Relaxed structures from a DFT study of the reaction O-SiHMe2* + H2O → O-SiMe2(OH)* + H2 (co-reactant's ligand exchange; following O-H* + SiH2Me2 → O-SiHMe2* + H2; the grafted Si is bonded to one O of the surface) on amorphous SiO2 with 4.1 OH per nm²

They can include metastable forms and reference structures, such as a clean host or a free molecule. Learned potentials proposed many of the starting structures, and made any amorphous part.

A slab (C2H18O60Si30), relaxed in r2SCAN+rVV10 with the first 34 atoms held:
110
Lattice="12.0481 0 0 -0.1842 12.0409 0 0 0 25" pbc="T T F"
H 6.495 8.504 6
H 1.397 2.37 6.221
H 5.891 4.253 6.189
H 11.44 11.547 6.235
O 0.269 11.591 6.618
O 0.771 2.226 6.933
O 8.161 3.645 7.092
H 10.633 4.226 7.212
Si 6.606 3.958 7.436
Si 6.571 8.685 7.449
Si 0.771 0.764 7.654
O 7.192 10.182 7.744
H 2.94 4.14 7.884
Si 9.444 3.98 8.027
O 5.941 2.668 8.148
O 7.549 7.546 8.092
O 5.076 8.57 8.086
O 2.237 0.405 8.21
O 6.488 5.182 8.481
O 9.145 0.083 8.704
O 11.695 0.874 8.784
O 9.067 5.368 8.81
O 3.884 10.753 8.875
O 9.703 2.679 8.951
Si 7.654 6.183 8.968
Si 7.948 10.878 9.001
Si 3.326 0.06 9.347
Si 10.2 1.178 9.301
Si 4.285 9.267 9.312
O 8.806 9.659 9.647
O 2.968 8.441 9.835
O 6.863 11.426 10.101
O 5.329 9.28 10.562
O 2.308 11.819 10.685
Si 3.018 4.294 9.33
O 3.011 5.891 9.459
O 4.469 1.166 9.661
Si 5.368 2.515 9.671
O 4.389 3.749 9.987
O 1.814 3.589 10.16
O 7.322 6.417 10.537
Si 2.852 7.02 10.571
O 6.526 2.619 10.816
O 10.354 1.095 10.9
Si 9.198 9.472 11.215
O 1.409 6.782 11.279
O 11.731 3.28 11.548
O 10.686 9.992 11.497
O 4.135 7.029 11.576
Si 1.299 3.31 11.673
O 9.004 7.958 11.711
Si 7.11 11.491 11.706
O 9.041 3.186 11.761
Si 10.45 2.368 11.905
Si 4.963 8.4 11.91
O 7.971 0.862 12.036
Si 7.613 2.434 12.011
Si 7.658 7.082 11.966
Si 2.009 0.279 12.141
O 8.181 10.36 12.101
O 1.945 1.913 12.227
O 0.335 11.781 12.378
O 6.41 7.998 12.487
O 1.693 4.569 12.652
Si 1.18 6.12 12.747
O 5.868 11.329 12.73
Si 11.427 10.567 12.811
O 3.971 9.256 12.85
O 7.942 6.055 13.174
O 11.715 6.137 13.348
O 2.765 11.622 13.268
O 10.711 1.832 13.396
O 0.234 9.31 13.361
O 7.156 2.758 13.529
O 1.966 7.171 13.718
O 10.366 11.216 13.875
Si 3.374 10.274 13.957
Si 1.173 8.451 14.371
Si 5.957 11.287 14.382
Si 10.321 0.69 14.47
H 8.029 10.448 14.565
Si 8.237 6.477 14.731
O 8.771 0.933 14.835
Si 11.192 6.604 14.836
O 9.705 7.201 14.754
Si 7.41 1.853 14.884
O 2.284 9.499 14.884
O 7.131 10.267 14.868
O 4.573 10.688 14.937
O 6.244 0.737 14.955
H 7.035 8.36 15.132
O 7.109 7.421 15.361
O 0.15 7.754 15.423
H 0.467 3.059 15.547
H 2.346 0.779 15.564
O 8.349 5.131 15.641
O 11.273 0.859 15.747
H 11.73 4.579 15.74
O 11.107 5.314 15.83
H 9.262 4.963 15.931
H 7.559 3.713 16.063
O 7.345 2.766 16.188
Si 0.321 1.864 16.453
C 1.963 1.021 16.557
H 2.701 1.66 17.047
H 1.89 0.093 17.128
H 10.701 2.854 17.975
C 11.699 2.424 18.086
H 0.297 3.177 18.542
H 11.622 1.582 18.778

A slab (C2H18O60Si30), relaxed in r2SCAN+rVV10 with the first 34 atoms held:
110
Lattice="12.0481 0 0 -0.1842 12.0409 0 0 0 25" pbc="T T F"
H 6.495 8.504 6
H 1.397 2.37 6.221
H 5.891 4.253 6.189
H 11.44 11.547 6.235
O 0.269 11.591 6.618
O 0.771 2.226 6.933
O 8.161 3.645 7.092
H 10.633 4.226 7.212
Si 6.606 3.958 7.436
Si 6.571 8.685 7.449
Si 0.771 0.764 7.654
O 7.192 10.182 7.744
H 2.94 4.14 7.884
Si 9.444 3.98 8.027
O 5.941 2.668 8.148
O 7.549 7.546 8.092
O 5.076 8.57 8.086
O 2.237 0.405 8.21
O 6.488 5.182 8.481
O 9.145 0.083 8.704
O 11.695 0.874 8.784
O 9.067 5.368 8.81
O 3.884 10.753 8.875
O 9.703 2.679 8.951
Si 7.654 6.183 8.968
Si 7.948 10.878 9.001
Si 3.326 0.06 9.347
Si 10.2 1.178 9.301
Si 4.285 9.267 9.312
O 8.806 9.659 9.647
O 2.968 8.441 9.835
O 6.863 11.426 10.101
O 5.329 9.28 10.562
O 2.308 11.819 10.685
Si 3.017 4.294 9.33
O 3.009 5.89 9.459
O 4.469 1.166 9.661
Si 5.367 2.515 9.671
O 4.388 3.749 9.987
O 1.813 3.587 10.159
O 7.323 6.417 10.537
Si 2.851 7.02 10.571
O 6.526 2.62 10.815
O 10.355 1.095 10.901
Si 9.198 9.472 11.215
O 1.408 6.785 11.28
O 10.686 9.992 11.499
O 11.731 3.279 11.551
O 4.136 7.028 11.575
Si 1.299 3.309 11.672
O 9.004 7.958 11.711
Si 7.11 11.492 11.706
O 9.042 3.185 11.763
Si 10.45 2.367 11.907
Si 4.963 8.4 11.91
O 7.972 0.862 12.034
Si 7.613 2.434 12.011
Si 7.658 7.082 11.966
Si 2.01 0.278 12.141
O 8.18 10.36 12.102
O 1.946 1.912 12.227
O 0.335 11.78 12.38
O 6.41 7.998 12.487
O 1.694 4.57 12.649
Si 1.181 6.12 12.747
O 5.868 11.329 12.73
Si 11.427 10.567 12.813
O 3.971 9.256 12.85
O 7.944 6.055 13.174
O 2.766 11.62 13.267
O 10.713 1.83 13.397
O 11.717 6.134 13.35
O 0.233 9.31 13.363
O 7.151 2.757 13.527
O 1.967 7.171 13.718
O 10.366 11.216 13.876
Si 3.374 10.273 13.957
Si 1.174 8.45 14.372
Si 5.956 11.286 14.382
Si 10.317 0.69 14.472
H 8.025 10.436 14.543
Si 8.239 6.477 14.732
O 8.765 0.933 14.827
Si 11.194 6.601 14.839
O 9.708 7.199 14.756
Si 7.406 1.853 14.882
O 2.284 9.499 14.885
O 7.132 10.266 14.864
O 4.573 10.687 14.938
O 6.241 0.736 14.956
H 7.035 8.36 15.131
O 7.111 7.421 15.361
O 0.152 7.752 15.425
H 2.327 0.738 15.545
H 0.477 3.047 15.587
O 8.349 5.131 15.641
O 11.257 0.861 15.758
H 11.738 4.582 15.752
O 11.109 5.313 15.835
H 9.261 4.962 15.933
H 7.558 3.712 16.062
O 7.343 2.766 16.187
C 1.953 0.964 16.545
Si 0.325 1.837 16.472
H 2.706 1.575 17.047
H 1.864 0.022 17.093
H 10.749 2.844 18.027
C 11.729 2.372 18.122
H 0.357 3.083 18.601
H 11.62 1.513 18.786

A slab (C2H18O60Si30), relaxed in r2SCAN+rVV10 with the first 34 atoms held:
110
Lattice="12.0481 0 0 -0.1842 12.0409 0 0 0 25" pbc="T T F"
H 6.495 8.504 6
H 1.397 2.37 6.221
H 5.891 4.253 6.189
H 11.44 11.547 6.236
O 0.269 11.591 6.618
O 0.771 2.226 6.933
O 8.161 3.645 7.092
H 10.633 4.226 7.212
Si 6.606 3.958 7.436
Si 6.571 8.685 7.449
Si 0.771 0.764 7.654
O 7.192 10.182 7.744
H 2.94 4.14 7.884
Si 9.444 3.98 8.027
O 5.941 2.668 8.148
O 7.549 7.546 8.092
O 5.076 8.57 8.086
O 2.237 0.405 8.21
O 6.488 5.182 8.481
O 9.145 0.083 8.704
O 11.695 0.874 8.784
O 9.067 5.368 8.81
O 3.884 10.753 8.875
O 9.703 2.679 8.951
Si 7.654 6.183 8.968
Si 7.948 10.878 9.001
Si 3.326 0.06 9.347
Si 10.2 1.178 9.301
Si 4.285 9.267 9.312
O 8.806 9.659 9.647
O 2.968 8.441 9.835
O 6.863 11.426 10.101
O 5.329 9.28 10.562
O 2.308 11.819 10.685
Si 3.015 4.294 9.329
O 3.012 5.891 9.455
O 4.471 1.165 9.661
Si 5.366 2.516 9.669
O 4.384 3.747 9.987
O 1.807 3.594 10.158
O 7.323 6.418 10.537
Si 2.853 7.018 10.568
O 6.532 2.632 10.803
O 10.352 1.095 10.902
Si 9.198 9.474 11.215
O 1.409 6.781 11.274
O 10.687 9.99 11.5
O 11.73 3.275 11.553
O 4.136 7.026 11.573
Si 1.298 3.307 11.67
O 9 7.961 11.715
Si 7.108 11.493 11.704
O 9.046 3.18 11.786
Si 10.454 2.359 11.92
Si 4.961 8.399 11.909
O 7.961 0.867 12.025
Si 7.607 2.44 12.007
Si 7.656 7.083 11.966
Si 2.013 0.278 12.143
O 8.183 10.366 12.103
O 1.948 1.912 12.22
O 0.339 11.774 12.375
O 6.407 7.998 12.49
O 1.691 4.568 12.65
Si 1.181 6.118 12.74
O 5.868 11.324 12.729
O 3.965 9.254 12.844
Si 11.427 10.568 12.814
O 7.941 6.055 13.174
O 11.716 6.136 13.344
O 2.769 11.62 13.27
O 10.737 1.821 13.409
O 0.225 9.306 13.371
O 7.113 2.762 13.514
O 1.967 7.168 13.713
O 10.368 11.216 13.878
Si 3.374 10.272 13.955
Si 1.176 8.447 14.37
Si 5.953 11.283 14.381
Si 10.296 0.692 14.475
H 8.015 10.422 14.475
Si 8.237 6.468 14.733
O 8.727 0.93 14.764
Si 11.198 6.597 14.833
O 9.709 7.183 14.76
Si 7.377 1.852 14.862
O 2.286 9.493 14.883
O 7.143 10.277 14.862
O 4.578 10.668 14.938
O 6.213 0.736 14.953
H 7.034 8.353 15.13
O 7.117 7.418 15.369
O 0.159 7.74 15.425
O 8.339 5.12 15.638
O 11.166 0.883 15.803
O 11.108 5.306 15.829
H 11.844 4.699 15.921
H 9.245 4.931 15.932
H 7.547 3.701 16.059
O 7.34 2.752 16.177
H 11.497 10.008 16.786
H 0.947 10.923 17.012
Si 11.189 0.311 17.363
C -0.065 10.776 17.394
H 8.753 11.33 17.358
C 9.445 0.058 17.948
H 8.858 0.976 17.871
H 11.866 1.367 18.159
H 0.017 10.384 18.41
H 9.247 11.776 18.991

A slab (C2H18O60Si30), relaxed in r2SCAN+rVV10 with the first 34 atoms held:
110
Lattice="12.0481 0 0 -0.1842 12.0409 0 0 0 25" pbc="T T F"
H 6.495 8.504 6
H 1.397 2.37 6.221
H 5.891 4.253 6.189
H 11.44 11.547 6.236
O 0.269 11.59 6.618
O 0.771 2.226 6.933
O 8.161 3.645 7.092
H 10.634 4.226 7.212
Si 6.606 3.958 7.436
Si 6.571 8.685 7.449
Si 0.771 0.764 7.654
O 7.192 10.182 7.744
H 2.94 4.14 7.884
Si 9.444 3.98 8.027
O 5.941 2.668 8.148
O 7.549 7.546 8.092
O 5.076 8.57 8.086
O 2.237 0.405 8.21
O 6.488 5.182 8.481
O 9.145 0.083 8.704
O 11.695 0.874 8.784
O 9.067 5.368 8.81
O 3.884 10.753 8.875
O 9.703 2.679 8.951
Si 7.654 6.183 8.968
Si 7.948 10.878 9
Si 3.326 0.06 9.346
Si 10.2 1.178 9.301
Si 4.285 9.267 9.312
O 8.806 9.659 9.647
O 2.968 8.441 9.835
O 6.863 11.426 10.101
O 5.329 9.28 10.562
O 2.308 11.819 10.685
Si 3.017 4.294 9.33
O 3.01 5.891 9.459
O 4.469 1.166 9.661
Si 5.367 2.515 9.671
O 4.388 3.749 9.987
O 1.814 3.588 10.16
O 7.323 6.417 10.537
Si 2.852 7.02 10.572
O 6.526 2.62 10.816
O 10.354 1.095 10.9
Si 9.197 9.472 11.215
O 1.409 6.784 11.28
O 11.731 3.28 11.548
O 10.685 9.993 11.499
O 4.135 7.028 11.576
Si 1.299 3.31 11.673
O 9.004 7.958 11.711
Si 7.11 11.491 11.706
O 9.042 3.185 11.76
Si 10.45 2.368 11.905
Si 4.963 8.4 11.91
O 7.971 0.862 12.036
Si 7.613 2.435 12.011
Si 7.658 7.082 11.966
Si 2.01 0.279 12.14
O 8.18 10.36 12.102
O 1.945 1.913 12.227
O 0.335 11.781 12.379
O 6.41 7.998 12.487
O 1.693 4.569 12.651
Si 1.181 6.12 12.747
O 5.867 11.329 12.73
Si 11.427 10.568 12.813
O 3.972 9.256 12.851
O 7.944 6.055 13.174
O 2.766 11.621 13.267
O 10.712 1.832 13.396
O 11.716 6.135 13.351
O 0.233 9.31 13.362
O 7.155 2.759 13.528
O 1.966 7.172 13.718
O 10.367 11.218 13.877
Si 3.374 10.274 13.957
Si 1.173 8.451 14.372
Si 5.957 11.287 14.382
Si 10.321 0.693 14.472
H 8.029 10.448 14.564
Si 8.238 6.479 14.731
O 8.77 0.936 14.833
Si 11.193 6.603 14.838
O 9.706 7.201 14.755
Si 7.409 1.854 14.883
O 2.284 9.499 14.885
O 7.131 10.267 14.867
O 4.573 10.688 14.938
O 6.244 0.737 14.955
H 7.036 8.363 15.131
O 7.11 7.423 15.36
O 0.151 7.753 15.424
H 2.352 0.814 15.504
H 0.463 3.065 15.56
O 8.348 5.134 15.642
H 11.73 4.58 15.747
O 11.268 0.866 15.752
O 11.106 5.315 15.835
H 9.261 4.966 15.933
H 7.556 3.714 16.064
O 7.342 2.767 16.188
C 1.974 1.009 16.509
Si 0.332 1.858 16.452
H 1.902 0.054 17.035
H 2.717 1.622 17.024
H 10.76 2.857 18.018
C 11.745 2.394 18.105
H 0.371 3.115 18.573
H 11.652 1.537 18.775

A slab (C2H20O61Si30), relaxed in r2SCAN+rVV10 with the first 34 atoms held:
113
Lattice="12.0481 0 0 -0.1842 12.0409 0 0 0 25" pbc="T T F"
H 6.495 8.504 6
H 1.397 2.37 6.221
H 5.891 4.253 6.189
H 11.44 11.547 6.236
O 0.269 11.59 6.618
O 0.771 2.226 6.933
O 8.161 3.645 7.092
H 10.634 4.226 7.212
Si 6.606 3.958 7.436
Si 6.571 8.685 7.449
Si 0.771 0.764 7.654
O 7.192 10.182 7.744
H 2.94 4.14 7.884
Si 9.444 3.98 8.027
O 5.941 2.668 8.148
O 7.549 7.546 8.092
O 5.076 8.57 8.086
O 2.237 0.405 8.21
O 6.488 5.182 8.481
O 9.145 0.083 8.704
O 11.695 0.874 8.784
O 9.067 5.368 8.81
O 3.884 10.753 8.875
O 9.703 2.679 8.951
Si 7.654 6.183 8.968
Si 7.948 10.878 9
Si 3.326 0.06 9.346
Si 10.2 1.178 9.301
Si 4.285 9.267 9.312
O 8.806 9.659 9.647
O 2.968 8.441 9.835
O 6.863 11.426 10.101
O 5.329 9.28 10.562
O 2.308 11.819 10.685
Si 3.027 4.303 9.327
O 3.047 5.899 9.443
O 4.471 1.163 9.66
Si 5.37 2.511 9.67
O 4.387 3.742 9.992
O 1.811 3.63 10.167
O 7.319 6.42 10.535
Si 2.866 7.016 10.565
O 6.53 2.617 10.812
O 10.35 1.093 10.901
Si 9.199 9.47 11.213
O 1.421 6.749 11.26
O 11.725 3.275 11.541
O 10.686 9.995 11.489
O 4.14 7.029 11.58
Si 1.289 3.312 11.665
O 9.004 7.956 11.711
Si 7.11 11.487 11.706
O 9.042 3.178 11.774
Si 10.449 2.358 11.916
Si 4.966 8.404 11.913
O 7.967 0.858 12.042
Si 7.61 2.431 12.013
Si 7.659 7.08 11.965
Si 2.009 0.283 12.14
O 8.18 10.356 12.101
O 1.953 1.923 12.217
O 0.33 11.796 12.363
O 6.411 7.996 12.492
O 1.669 4.56 12.684
Si 1.164 6.131 12.738
O 5.868 11.318 12.728
O 3.968 9.259 12.847
Si 11.423 10.584 12.801
O 7.941 6.04 13.162
O 11.698 6.177 13.318
O 0.243 9.331 13.344
O 2.763 11.626 13.268
O 10.729 1.828 13.404
O 7.131 2.758 13.523
O 1.961 7.178 13.704
O 10.356 11.228 13.857
Si 3.372 10.28 13.955
Si 1.168 8.464 14.358
Si 5.96 11.272 14.381
Si 10.32 0.697 14.484
H 8.024 10.404 14.537
H 1.731 3.929 14.67
Si 8.248 6.433 14.725
O 9.692 7.198 14.745
O 8.766 0.967 14.834
Si 11.186 6.615 14.827
Si 7.391 1.856 14.88
O 2.285 9.499 14.881
O 7.13 10.247 14.864
O 4.574 10.68 14.937
O 6.242 0.724 14.951
H 7.011 8.276 15.159
O 7.098 7.337 15.38
O 0.142 7.773 15.406
O 1.455 4.023 15.592
O 8.406 5.072 15.604
O 11.262 0.843 15.759
H 11.962 4.771 15.815
O 11.143 5.314 15.795
H 9.326 4.902 15.875
H 7.568 3.699 16.071
H 2.231 4.341 16.062
O 7.28 2.77 16.183
H 1.609 1.846 17.324
H 1.662 0.083 17.431
Si 11.39 0.921 17.408
H 10.919 3.335 17.644
H 9.425 2.385 17.707
C 1.151 0.975 17.799
C 10.472 2.411 18.02
H 10.588 11.726 17.96
H 1.324 1.041 18.875
H 10.49 2.454 19.112

A slab (C2H20O61Si30), relaxed in r2SCAN+rVV10 with the first 34 atoms held:
113
Lattice="12.0481 0 0 -0.1842 12.0409 0 0 0 25" pbc="T T F"
H 6.495 8.504 6
H 1.397 2.37 6.221
H 5.891 4.253 6.189
H 11.44 11.547 6.236
O 0.269 11.59 6.618
O 0.771 2.226 6.933
O 8.161 3.645 7.092
H 10.634 4.226 7.212
Si 6.606 3.958 7.436
Si 6.571 8.685 7.449
Si 0.771 0.764 7.654
O 7.192 10.182 7.744
H 2.94 4.14 7.884
Si 9.444 3.98 8.027
O 5.941 2.668 8.148
O 7.549 7.546 8.092
O 5.076 8.57 8.086
O 2.237 0.405 8.21
O 6.488 5.182 8.481
O 9.145 0.083 8.704
O 11.695 0.874 8.784
O 9.067 5.368 8.81
O 3.884 10.753 8.875
O 9.703 2.679 8.951
Si 7.654 6.183 8.968
Si 7.948 10.878 9
Si 3.326 0.06 9.346
Si 10.2 1.178 9.301
Si 4.285 9.267 9.312
O 8.806 9.659 9.647
O 2.968 8.441 9.835
O 6.863 11.426 10.101
O 5.329 9.28 10.562
O 2.308 11.819 10.685
Si 3.014 4.297 9.332
O 3.011 5.893 9.461
O 4.471 1.165 9.662
Si 5.368 2.515 9.67
O 4.382 3.745 9.988
O 1.803 3.607 10.166
O 7.321 6.421 10.535
Si 2.857 7.021 10.576
O 6.531 2.628 10.808
O 10.354 1.093 10.902
Si 9.2 9.47 11.212
O 1.421 6.791 11.297
O 10.69 9.996 11.476
O 11.729 3.268 11.568
O 4.144 7.026 11.577
Si 1.295 3.315 11.677
O 9.007 7.957 11.712
Si 7.111 11.486 11.706
O 9.048 3.172 11.792
Si 10.454 2.348 11.932
Si 4.969 8.4 11.91
O 7.965 0.86 12.027
Si 7.609 2.432 12.012
Si 7.661 7.08 11.964
Si 2.013 0.288 12.138
O 8.184 10.358 12.101
O 1.961 1.923 12.221
O 0.335 11.799 12.371
O 6.414 7.997 12.491
O 1.68 4.574 12.667
O 5.872 11.317 12.733
Si 1.171 6.128 12.759
O 3.969 9.252 12.846
Si 11.431 10.576 12.787
O 7.94 6.037 13.161
O 11.704 6.191 13.338
O 0.263 9.322 13.31
O 2.772 11.625 13.261
O 10.734 1.803 13.418
O 7.119 2.75 13.52
O 1.971 7.166 13.748
Si 3.378 10.278 13.949
O 10.366 11.2 13.857
Si 1.17 8.476 14.353
Si 5.96 11.273 14.387
Si 10.299 0.663 14.484
H 8.022 10.408 14.553
Si 8.246 6.437 14.721
O 9.686 7.209 14.735
O 8.738 0.92 14.786
Si 11.184 6.645 14.837
Si 7.387 1.843 14.872
O 2.285 9.51 14.877
O 7.127 10.248 14.875
O 4.574 10.675 14.937
O 6.223 0.725 14.958
H 1.423 2.527 15.103
H 7.011 8.28 15.162
H 2.238 0.977 15.288
O 7.093 7.338 15.374
O 0.134 7.814 15.408
O 8.414 5.077 15.6
H 2.321 4.288 15.694
H 2.293 5.822 15.726
O 11.153 0.782 15.818
C 1.763 1.791 15.839
O 11.164 5.373 15.845
H 9.321 4.932 15.921
O 1.817 5.039 16.024
H 7.593 3.685 16.064
H 0.018 5.06 16.064
O 7.319 2.753 16.179
H 2.53 2.237 16.477
Si 0.319 1.187 16.851
H 11.373 3.35 17.505
H 0.516 11.992 17.577
C 11.738 2.467 18.033
H 10.91 2.071 18.624
H 0.474 2.787 18.722

A slab (C2H20O61Si30), relaxed in r2SCAN+rVV10 with the first 34 atoms held:
113
Lattice="12.0481 0 0 -0.1842 12.0409 0 0 0 25" pbc="T T F"
H 6.495 8.504 6
H 1.397 2.37 6.221
H 5.891 4.253 6.189
H 11.44 11.547 6.236
O 0.269 11.59 6.618
O 0.771 2.226 6.933
O 8.161 3.645 7.092
H 10.634 4.226 7.212
Si 6.606 3.958 7.436
Si 6.571 8.685 7.449
Si 0.771 0.764 7.654
O 7.192 10.182 7.744
H 2.94 4.14 7.884
Si 9.444 3.98 8.027
O 5.941 2.668 8.148
O 7.549 7.546 8.092
O 5.076 8.57 8.086
O 2.237 0.405 8.21
O 6.488 5.182 8.481
O 9.145 0.083 8.704
O 11.695 0.874 8.784
O 9.067 5.368 8.81
O 3.884 10.753 8.875
O 9.703 2.679 8.951
Si 7.654 6.183 8.968
Si 7.948 10.878 9
Si 3.326 0.06 9.346
Si 10.2 1.178 9.301
Si 4.285 9.267 9.312
O 8.806 9.659 9.647
O 2.968 8.441 9.835
O 6.863 11.426 10.101
O 5.329 9.28 10.562
O 2.308 11.819 10.685
Si 3.016 4.299 9.332
O 3.02 5.896 9.456
O 4.471 1.164 9.661
Si 5.368 2.514 9.672
O 4.383 3.745 9.989
O 1.806 3.616 10.173
O 7.321 6.421 10.535
Si 2.858 7.02 10.573
O 6.526 2.622 10.817
O 10.356 1.096 10.9
Si 9.202 9.47 11.211
O 1.42 6.779 11.287
O 10.692 9.996 11.474
O 11.73 3.275 11.568
O 4.141 7.028 11.579
Si 1.296 3.318 11.683
O 9.009 7.957 11.711
Si 7.114 11.487 11.706
O 9.043 3.18 11.772
Si 10.449 2.358 11.92
Si 4.97 8.401 11.91
O 7.973 0.859 12.029
Si 7.613 2.431 12.013
Si 7.663 7.081 11.965
Si 2.014 0.289 12.139
O 8.185 10.357 12.1
O 1.962 1.925 12.222
O 0.334 11.803 12.371
O 6.414 7.997 12.491
O 1.685 4.574 12.678
O 5.876 11.321 12.734
Si 1.173 6.132 12.758
O 3.973 9.258 12.845
Si 11.434 10.576 12.785
O 7.945 6.04 13.162
O 11.708 6.19 13.342
O 0.269 9.325 13.308
O 2.771 11.631 13.265
O 10.706 1.808 13.404
O 7.147 2.744 13.53
O 1.977 7.177 13.731
Si 3.382 10.283 13.948
O 10.363 11.195 13.853
Si 1.177 8.478 14.35
Si 5.966 11.274 14.388
Si 10.312 0.661 14.473
H 8.028 10.411 14.565
Si 8.253 6.44 14.722
O 9.693 7.211 14.738
O 8.758 0.907 14.822
Si 11.192 6.647 14.841
Si 7.408 1.838 14.884
O 2.291 9.512 14.877
O 7.13 10.243 14.872
O 4.578 10.68 14.937
O 6.24 0.724 14.963
H 0.801 2.643 15.239
H 2.121 4.272 15.227
H 7.018 8.284 15.16
O 7.099 7.342 15.375
O 0.142 7.818 15.407
O 8.418 5.082 15.603
H 2.423 5.683 15.749
O 11.24 0.795 15.768
H 2.241 0.131 15.897
O 1.843 4.924 15.88
H 9.329 4.937 15.915
O 11.16 5.379 15.854
H 0.001 5.025 16.049
H 7.601 3.687 16.068
O 7.34 2.752 16.188
Si 0.422 1.729 16.358
C 1.864 0.649 16.78
H 2.687 1.242 17.188
H 1.409 11.935 17.521
H 10.933 3.233 17.579
C 11.848 2.688 17.815
H 0.547 3.408 18.158
H 11.627 2.012 18.644

A slab (C2H20O61Si30), relaxed in r2SCAN+rVV10 with the first 34 atoms held:
113
Lattice="12.0481 0 0 -0.1842 12.0409 0 0 0 25" pbc="T T F"
H 6.495 8.504 6
H 1.397 2.37 6.221
H 5.891 4.253 6.189
H 11.44 11.547 6.236
O 0.269 11.59 6.618
O 0.771 2.226 6.933
O 8.161 3.645 7.092
H 10.634 4.226 7.212
Si 6.606 3.958 7.436
Si 6.571 8.685 7.449
Si 0.771 0.764 7.654
O 7.192 10.182 7.744
H 2.94 4.14 7.884
Si 9.444 3.98 8.027
O 5.941 2.668 8.148
O 7.549 7.546 8.092
O 5.076 8.57 8.086
O 2.237 0.405 8.21
O 6.488 5.182 8.481
O 9.145 0.083 8.704
O 11.695 0.874 8.784
O 9.067 5.368 8.81
O 3.884 10.753 8.875
O 9.703 2.679 8.951
Si 7.654 6.183 8.968
Si 7.948 10.878 9
Si 3.326 0.06 9.346
Si 10.2 1.178 9.301
Si 4.285 9.267 9.312
O 8.806 9.659 9.647
O 2.968 8.441 9.835
O 6.863 11.426 10.101
O 5.329 9.28 10.562
O 2.308 11.819 10.685
Si 3.027 4.301 9.327
O 3.047 5.898 9.441
O 4.471 1.163 9.66
Si 5.37 2.511 9.671
O 4.385 3.741 9.992
O 1.809 3.624 10.163
O 7.32 6.42 10.535
Si 2.866 7.015 10.562
O 6.53 2.62 10.811
O 10.352 1.094 10.901
Si 9.197 9.471 11.215
O 1.419 6.749 11.252
O 11.726 3.275 11.544
O 10.683 9.997 11.495
O 4.138 7.029 11.579
Si 1.29 3.308 11.662
O 9.003 7.957 11.711
Si 7.108 11.489 11.706
O 9.041 3.18 11.774
Si 10.448 2.359 11.918
Si 4.965 8.403 11.912
O 7.967 0.86 12.035
Si 7.61 2.432 12.013
Si 7.659 7.08 11.966
Si 2.008 0.28 12.14
O 8.177 10.357 12.102
O 1.953 1.92 12.217
O 0.33 11.792 12.366
O 6.41 7.995 12.492
O 1.68 4.56 12.675
Si 1.167 6.129 12.73
O 5.866 11.323 12.73
O 3.968 9.259 12.846
Si 11.422 10.581 12.807
O 7.943 6.043 13.165
O 11.703 6.164 13.315
O 2.76 11.625 13.272
O 10.725 1.827 13.404
O 0.238 9.326 13.351
O 7.128 2.757 13.522
O 1.962 7.176 13.694
O 10.362 11.227 13.869
Si 3.371 10.276 13.956
Si 1.167 8.454 14.357
Si 5.957 11.278 14.383
Si 10.314 0.698 14.487
H 8.021 10.419 14.539
H 1.693 3.876 14.573
Si 8.251 6.439 14.728
O 9.702 7.193 14.746
O 8.756 0.952 14.816
Si 11.191 6.595 14.827
Si 7.39 1.856 14.88
O 2.285 9.49 14.88
O 7.129 10.257 14.867
O 4.571 10.68 14.937
O 6.233 0.73 14.954
H 7.021 8.292 15.152
O 1.256 3.722 15.423
O 7.108 7.354 15.378
O 0.148 7.755 15.407
O 8.4 5.082 15.612
H 11.894 4.664 15.74
O 11.224 0.85 15.775
O 11.136 5.29 15.783
H 9.325 4.906 15.871
H 2.188 1.023 16.015
H 1.951 3.712 16.087
H 7.577 3.696 16.077
O 7.295 2.765 16.185
H 1.647 11.456 16.65
C 1.768 0.484 16.868
Si 0.009 0.989 17.184
H 11.991 2.414 17.607
H 2.403 0.679 17.735
H 11.081 10.908 18.158
C 11.054 11.959 18.456
H 10.193 0.204 18.593
H 11.738 0.003 19.424
